Relaxed structures: Pna21 MgSiN2(120) on Pmc21 ScAlN2(100) [wurtzite (11-20)]

1 cell of MgSiN2(120) on 2 of ScAlN2(100), with [001] along [001]; the film is strained by −0.8% and −4.1% in the plane and +1.5% along its normal. The learned potential PET-MAD placed the film on the substrate, for up to three pairs of terminations. DFT then relaxed up to 6 Å on each side of the interface, with the rest of the substrate held and the rest of the film rigid, and the same atoms of each slab alone.

The interface (24 Al, 28 Mg, 104 N, 24 Sc and 28 Si atoms), relaxed in r2SCAN+rVV10:
208
Lattice="4.9339 0 0 0 11.8311 0 0 0 51.2" pbc="T T F"
Sc 2.434 1.011 6.522
Sc 4.901 4.91 6.524
Sc 2.434 6.927 6.522
Sc 4.901 10.825 6.524
N 4.542 0.983 6.658
N 2.078 4.938 6.658
N 4.542 6.899 6.658
N 2.078 10.853 6.658
Al 0.052 1.985 8.202
N 1.951 2.125 8.16
N 4.422 3.794 8.16
Al 2.521 3.933 8.201
Al 0.052 7.901 8.202
N 1.951 8.04 8.16
N 4.422 9.71 8.16
Al 2.521 9.849 8.201
Sc 2.454 1.039 9.863
N 4.621 1.086 9.888
N 2.154 4.832 9.889
Sc 4.924 4.878 9.864
Sc 2.454 6.955 9.863
N 4.621 7.002 9.888
N 2.154 10.748 9.889
Sc 4.924 10.793 9.864
Al 0.092 2.013 11.526
N 1.97 2.132 11.526
N 4.437 3.784 11.526
Al 2.559 3.903 11.526
Al 0.092 7.928 11.526
N 1.97 8.047 11.526
N 4.437 9.7 11.526
Al 2.559 9.818 11.526
Sc 2.464 1.038 13.187
N 4.626 1.085 13.187
N 2.159 4.83 13.187
Sc 4.931 4.878 13.187
Sc 2.464 6.953 13.187
N 4.626 7.001 13.187
N 2.159 10.746 13.187
Sc 4.931 10.793 13.187
Al 0.092 2.013 14.848
N 1.97 2.132 14.848
N 4.437 3.784 14.848
Al 2.559 3.903 14.848
Al 0.092 7.928 14.848
N 1.97 8.047 14.848
N 4.437 9.7 14.848
Al 2.559 9.818 14.848
Sc 2.464 1.038 16.509
N 4.626 1.085 16.509
N 2.159 4.83 16.509
Sc 4.931 4.878 16.509
Sc 2.464 6.953 16.509
N 4.626 7.001 16.509
N 2.159 10.746 16.509
Sc 4.931 10.793 16.509
Al 0.092 2.013 18.17
N 1.97 2.132 18.17
N 4.437 3.784 18.17
Al 2.559 3.903 18.17
Al 0.092 7.928 18.17
N 1.97 8.047 18.17
N 4.437 9.7 18.17
Al 2.559 9.818 18.17
Sc 2.464 1.038 19.831
N 4.626 1.085 19.831
N 2.159 4.83 19.831
Sc 4.931 4.878 19.831
Sc 2.464 6.953 19.831
N 4.626 7.001 19.831
N 2.159 10.746 19.831
Sc 4.931 10.793 19.831
Al 0.103 2.043 21.449
Al 0.102 7.964 21.363
N 1.972 8.073 21.441
N 1.984 2.108 21.518
N 4.457 3.82 21.526
Al 2.569 3.877 21.514
Al 2.548 9.851 21.539
N 4.456 9.742 21.562
N 4.587 6.922 22.913
N 4.593 1.195 23.084
Sc 2.454 6.863 23.075
N 2.161 4.715 23.236
Sc 0.013 4.878 23.223
N 2.15 10.807 23.207
Sc 4.896 10.917 23.223
Sc 2.438 1.062 23.265
Al 0.176 8.206 24.093
N 1.865 8.005 24.53
Al 0.018 2.092 24.669
N 4.432 9.694 24.795
Al 2.569 9.679 24.882
N 1.987 2.128 25.024
Al 2.583 3.953 24.96
N 4.497 3.955 25.06
N 1.965 1.529 26.455
N 1.949 4.571 26.635
Si 0.205 4.302 26.705
N 2.233 10.067 26.664
Mg 0.158 10.263 26.706
Mg 0.324 7.37 26.824
Si 0.228 1.417 26.876
N 2.261 7.317 27.148
N 4.444 5.637 27.491
Mg 2.667 11.787 27.593
N 4.753 2.925 27.659
Si 2.723 5.828 27.668
Mg 2.663 2.933 27.794
Si 2.717 8.809 27.775
N 4.748 0.097 27.873
N 4.45 8.801 28.007
N 1.993 8.989 29.34
N 2.305 5.678 29.379
Mg 0.203 5.955 29.492
Si 0.281 8.964 29.546
Si 0.285 0.069 29.552
N 2.006 0.286 29.573
Mg 0.241 2.99 29.632
N 2.293 2.98 29.815
N 4.757 10.436 30.32
N 4.469 1.31 30.475
Si 2.751 1.494 30.547
Si 2.748 4.466 30.541
Mg 2.671 7.445 30.482
Mg 2.693 10.444 30.533
N 4.771 7.649 30.615
N 4.463 4.491 30.782
N 1.998 4.688 32.083
N 2.301 1.481 32.238
Si 0.281 4.684 32.324
Si 0.283 7.646 32.318
Mg 0.224 10.557 32.325
Mg 0.22 1.695 32.351
N 2.001 7.829 32.41
N 2.292 10.546 32.575
N 4.759 6.166 33.078
N 4.469 8.884 33.245
Si 2.747 0.198 33.329
Mg 2.688 3.188 33.303
Mg 2.689 6.155 33.328
Si 2.749 9.066 33.336
N 4.769 3.403 33.416
N 4.465 0.193 33.571
N 1.998 0.386 34.872
N 2.301 9.01 35.028
Si 0.281 0.383 35.113
Si 0.283 3.345 35.107
Mg 0.224 6.256 35.115
Mg 0.22 9.225 35.141
N 2.001 3.527 35.2
N 2.292 6.245 35.364
N 4.759 1.865 35.867
N 4.469 4.582 36.034
Mg 2.689 1.854 36.117
Si 2.749 4.765 36.126
Si 2.747 7.727 36.119
Mg 2.688 10.718 36.092
N 4.769 10.932 36.205
N 4.465 7.723 36.36
N 1.998 7.916 37.662
N 2.301 4.709 37.817
Mg 0.224 1.954 37.904
Mg 0.22 4.923 37.93
Si 0.281 7.913 37.903
Si 0.283 10.875 37.897
N 2.001 11.057 37.989
N 2.292 1.943 38.154
N 4.759 9.394 38.657
N 4.469 0.281 38.823
Si 2.749 0.463 38.915
Si 2.747 3.426 38.908
Mg 2.688 6.416 38.882
Mg 2.689 9.384 38.907
N 4.769 6.631 38.995
N 4.465 3.421 39.15
N 2 3.631 40.452
N 2.291 0.436 40.597
Mg 0.226 0.646 40.713
Si 0.28 3.636 40.697
Si 0.272 6.615 40.691
Mg 0.215 9.538 40.706
N 1.994 6.801 40.755
N 2.285 9.519 40.93
N 4.778 5.122 41.463
Mg 2.702 2.105 41.632
Mg 2.706 5.137 41.586
N 4.46 7.85 41.614
Si 2.751 8.049 41.659
Si 2.762 10.993 41.699
N 4.79 2.36 41.79
N 4.464 11.02 41.906
N 1.994 11.161 43.241
N 2.25 7.952 43.357
Si 0.265 2.247 43.503
Si 0.246 11.127 43.521
N 2.005 2.434 43.613
Mg 0.279 5.245 43.59
Mg 0.236 8.219 43.635
N 2.273 5.197 43.692
Si 2.906 3.717 44.109
Si 2.993 6.669 44.143
N 4.766 0.812 44.226
Mg 2.78 0.748 44.425
N 4.493 3.548 44.371
Mg 2.759 9.642 44.409
N 4.735 9.892 44.55
N 4.479 6.69 44.727

The strained slab of Pna21 MgSiN2(120) alone (28 Mg, 56 N and 28 Si atoms), relaxed in r2SCAN+rVV10:
112
Lattice="4.9339 0 0 0 11.8311 0 0 0 32" pbc="T T F"
N 2.037 1.411 6.875
N 2.291 10.042 7.05
N 2.056 4.549 7.24
Mg 0.335 7.358 7.177
Mg 0.308 10.286 7.174
N 2.316 7.289 7.383
Si 0.551 1.43 7.464
Si 0.467 4.387 7.499
N 4.761 2.905 7.911
Mg 2.767 2.855 8.012
N 4.499 5.671 7.995
Mg 2.727 11.716 7.966
Si 2.757 5.854 8.1
Si 2.74 8.805 8.079
N 4.746 0.138 8.248
N 4.487 8.774 8.364
N 2.026 8.919 9.699
N 2.352 5.75 9.816
Si 0.309 0.056 9.948
Si 0.321 8.943 9.907
N 2.019 0.258 9.991
Mg 0.266 2.975 10.02
Mg 0.263 6 9.971
N 2.333 2.986 10.143
N 4.777 10.416 10.681
N 4.489 1.308 10.851
Si 2.764 1.492 10.918
Si 2.773 4.473 10.912
Mg 2.722 7.466 10.895
Mg 2.708 10.402 10.897
N 4.787 7.669 11.016
N 4.495 4.478 11.16
N 2.025 4.686 12.464
N 2.328 1.479 12.62
Mg 0.246 1.694 12.733
Si 0.307 4.683 12.705
Si 0.309 7.645 12.699
Mg 0.251 10.556 12.707
N 2.028 7.827 12.792
N 2.319 10.544 12.956
N 4.786 6.165 13.459
N 4.495 8.882 13.626
Si 2.774 0.196 13.71
Mg 2.715 3.187 13.684
Mg 2.716 6.154 13.709
Si 2.776 9.065 13.717
N 4.796 3.401 13.797
N 4.491 0.192 13.952
N 2.025 0.385 15.254
N 2.328 9.009 15.409
Si 0.307 0.381 15.495
Si 0.309 3.343 15.489
Mg 0.251 6.254 15.496
Mg 0.246 9.223 15.522
N 2.028 3.526 15.581
N 2.319 6.243 15.746
N 4.786 1.863 16.249
N 4.495 4.581 16.415
Mg 2.716 1.853 16.499
Si 2.776 4.763 16.507
Si 2.774 7.726 16.5
Mg 2.715 10.716 16.474
N 4.796 10.931 16.587
N 4.491 7.721 16.741
N 2.025 7.914 18.043
N 2.328 4.707 18.199
Mg 0.251 1.953 18.286
Mg 0.246 4.922 18.312
Si 0.307 7.911 18.284
Si 0.309 10.873 18.278
N 2.028 11.055 18.371
N 2.319 1.941 18.535
N 4.786 9.393 19.038
N 4.495 0.28 19.205
Si 2.776 0.462 19.296
Si 2.774 3.424 19.29
Mg 2.715 6.415 19.263
Mg 2.716 9.382 19.288
N 4.796 6.629 19.376
N 4.491 3.42 19.531
N 2.027 3.63 20.833
N 2.318 0.434 20.979
Mg 0.253 0.645 21.095
Si 0.307 3.635 21.079
Si 0.299 6.614 21.073
N 2.021 6.8 21.137
Mg 0.242 9.537 21.087
N 2.312 9.518 21.311
N 4.805 5.121 21.845
Mg 2.729 2.104 22.013
Mg 2.733 5.136 21.967
N 4.487 7.848 21.995
Si 2.777 8.048 22.04
Si 2.789 10.992 22.08
N 4.817 2.358 22.171
N 4.491 11.018 22.287
N 2.021 11.16 23.623
N 2.277 7.95 23.739
Si 0.292 2.245 23.885
Si 0.273 11.125 23.903
N 2.032 2.433 23.994
Mg 0.306 5.243 23.971
Mg 0.263 8.218 24.017
N 2.3 5.195 24.073
Si 2.933 3.716 24.49
Si 3.02 6.667 24.524
N 4.793 0.811 24.607
Mg 2.807 0.746 24.807
N 4.52 3.546 24.752
Mg 2.785 9.64 24.79
N 4.761 9.89 24.931
N 4.506 6.688 25.109

The interface (24 Al, 28 Mg, 104 N, 24 Sc and 28 Si atoms), relaxed in r2SCAN+rVV10:
208
Lattice="4.9339 0 0 0 11.8311 0 0 0 51.84" pbc="T T F"
N 1.918 2.082 6.728
N 4.385 3.836 6.728
N 1.918 7.997 6.728
N 4.385 9.751 6.728
Al 0.166 2.229 7.037
Al 2.633 3.689 7.037
Al 0.166 8.144 7.037
Al 2.633 9.604 7.037
Sc 2.455 1.004 8.345
Sc 4.923 4.914 8.346
Sc 2.455 6.919 8.345
Sc 4.923 10.83 8.346
N 4.599 1.103 8.432
N 2.132 4.816 8.431
N 4.599 7.018 8.432
N 2.132 10.731 8.431
N 1.971 2.114 10.035
N 4.437 3.802 10.034
N 1.971 8.029 10.035
N 4.437 9.717 10.034
Al 0.088 2.025 10.086
Al 2.554 3.891 10.085
Al 0.088 7.941 10.086
Al 2.554 9.806 10.085
Sc 2.464 1.038 11.713
N 4.626 1.085 11.713
N 2.159 4.83 11.713
Sc 4.931 4.878 11.713
Sc 2.464 6.953 11.713
N 4.626 7.001 11.713
N 2.159 10.746 11.713
Sc 4.931 10.793 11.713
Al 0.092 2.013 13.374
N 1.97 2.132 13.374
N 4.437 3.784 13.374
Al 2.559 3.903 13.374
Al 0.092 7.928 13.374
N 1.97 8.047 13.374
N 4.437 9.7 13.374
Al 2.559 9.818 13.374
Sc 2.464 1.038 15.035
N 4.626 1.085 15.035
N 2.159 4.83 15.035
Sc 4.931 4.878 15.035
Sc 2.464 6.953 15.035
N 4.626 7.001 15.035
N 2.159 10.746 15.035
Sc 4.931 10.793 15.035
Al 0.092 2.013 16.696
N 1.97 2.132 16.696
N 4.437 3.784 16.696
Al 2.559 3.903 16.696
Al 0.092 7.928 16.696
N 1.97 8.047 16.696
N 4.437 9.7 16.696
Al 2.559 9.818 16.696
Sc 2.464 1.038 18.357
N 4.626 1.085 18.357
N 2.159 4.83 18.357
Sc 4.931 4.878 18.357
Sc 2.464 6.953 18.357
N 4.626 7.001 18.357
N 2.159 10.746 18.357
Sc 4.931 10.793 18.357
Al 0.092 2.013 20.018
N 1.97 2.132 20.018
N 4.437 3.784 20.018
Al 2.559 3.903 20.018
Al 0.092 7.928 20.018
N 1.97 8.047 20.018
N 4.437 9.7 20.018
Al 2.559 9.818 20.018
N 2.147 4.991 21.465
N 2.123 10.885 21.474
Sc 0 5.011 21.604
Sc 4.921 10.917 21.571
Sc 2.388 1.157 21.832
N 4.599 1.201 21.78
Sc 2.399 7.06 21.835
N 4.602 7.13 21.8
Al 2.548 4.233 23.144
Al 2.521 10.129 23.152
N 4.392 4.073 23.348
N 4.37 9.929 23.311
Al 0.028 2.298 23.354
N 1.89 2.535 23.371
Al 0.049 8.191 23.358
N 1.899 8.414 23.429
N 2.003 5.643 24.218
N 2.01 11.495 24.265
Sc 0.102 11.301 24.661
Sc 0.251 5.141 24.893
N 4.491 1.443 25.029
Sc 2.357 1.456 25.075
Sc 2.332 7.375 25.096
N 4.525 7.296 25.279
N 1.341 4.348 26.881
Si 4.763 7.391 27.003
Mg 4.704 1.486 27.081
N 1.811 1.234 27.151
N 1.524 7.543 27.223
N 1.76 10.288 27.472
Mg 4.705 10.286 27.49
Si 4.831 4.402 27.626
N 4.178 5.915 27.864
N 3.965 8.559 28.027
Mg 2.142 2.898 28.119
Mg 2.157 5.861 28.076
Si 2.235 8.797 28.146
Si 2.218 11.801 28.18
N 4.159 3.084 28.374
N 3.951 11.813 28.449
N 1.482 0.105 29.771
N 1.801 8.737 29.863
Si 4.708 0.117 29.993
Mg 4.607 6.027 29.989
Mg 4.635 8.932 30.003
Si 4.672 3.053 30.055
N 1.453 3.262 30.068
N 1.757 5.984 30.192
N 4.225 1.58 30.783
N 3.929 4.338 30.905
Mg 2.157 1.573 30.985
Si 2.203 4.508 30.987
Si 2.211 7.469 30.972
Mg 2.165 10.446 30.955
N 4.247 10.646 31.068
N 3.929 7.461 31.233
N 1.468 7.681 32.529
N 1.771 4.474 32.685
Mg 4.628 1.72 32.772
Mg 4.623 4.689 32.798
Si 4.684 7.678 32.771
Si 4.686 10.64 32.765
N 1.471 10.822 32.857
N 1.762 1.708 33.022
N 4.229 9.16 33.525
N 3.939 0.046 33.691
Mg 2.158 6.182 33.75
Si 2.219 0.229 33.783
Si 2.217 3.191 33.776
Mg 2.159 9.149 33.775
N 4.239 6.396 33.863
N 3.934 3.187 34.017
N 1.468 3.38 35.319
N 1.771 0.173 35.475
Mg 4.623 0.387 35.588
Si 4.684 3.376 35.56
Si 4.686 6.338 35.554
N 1.471 6.521 35.647
Mg 4.628 9.249 35.562
N 1.762 9.238 35.811
N 4.229 4.858 36.314
Mg 2.158 1.88 36.539
N 3.939 7.576 36.481
Mg 2.159 4.848 36.564
Si 2.219 7.758 36.572
Si 2.217 10.721 36.566
N 4.239 2.095 36.652
N 3.934 10.716 36.807
N 1.468 10.909 38.108
Si 4.686 2.037 38.344
N 1.771 7.702 38.264
Si 4.684 10.906 38.35
N 1.471 2.219 38.436
Mg 4.628 4.948 38.351
Mg 4.623 7.917 38.377
N 1.762 4.936 38.601
N 4.229 0.557 39.104
N 3.939 3.275 39.27
Mg 2.158 9.41 39.328
Mg 2.159 0.546 39.354
Si 2.219 3.457 39.362
Si 2.217 6.419 39.355
N 4.239 9.624 39.442
N 3.934 6.415 39.596
N 1.47 6.625 40.899
N 1.761 3.429 41.044
Si 4.684 6.629 41.144
Si 4.676 9.609 41.138
Mg 4.619 0.701 41.153
Mg 4.63 3.64 41.16
N 1.464 9.795 41.202
N 1.755 0.682 41.377
N 4.248 8.116 41.91
Mg 2.176 8.131 42.033
Si 2.232 2.156 42.146
Mg 2.172 5.099 42.079
N 3.93 10.844 42.061
Si 2.221 11.043 42.106
N 4.26 5.353 42.237
N 3.934 2.182 42.353
N 1.464 2.324 43.688
N 1.72 10.945 43.804
Si 4.65 2.289 43.968
Si 4.669 5.24 43.95
Mg 4.683 8.238 44.037
N 1.475 5.428 44.059
N 1.743 8.19 44.139
Mg 4.64 11.213 44.082
Si 2.376 6.71 44.556
Si 2.463 9.662 44.59
N 4.236 3.806 44.673
N 3.963 6.541 44.818
Mg 2.229 0.804 44.855
Mg 2.25 3.741 44.872
N 4.205 1.054 44.997
N 3.949 9.683 45.174
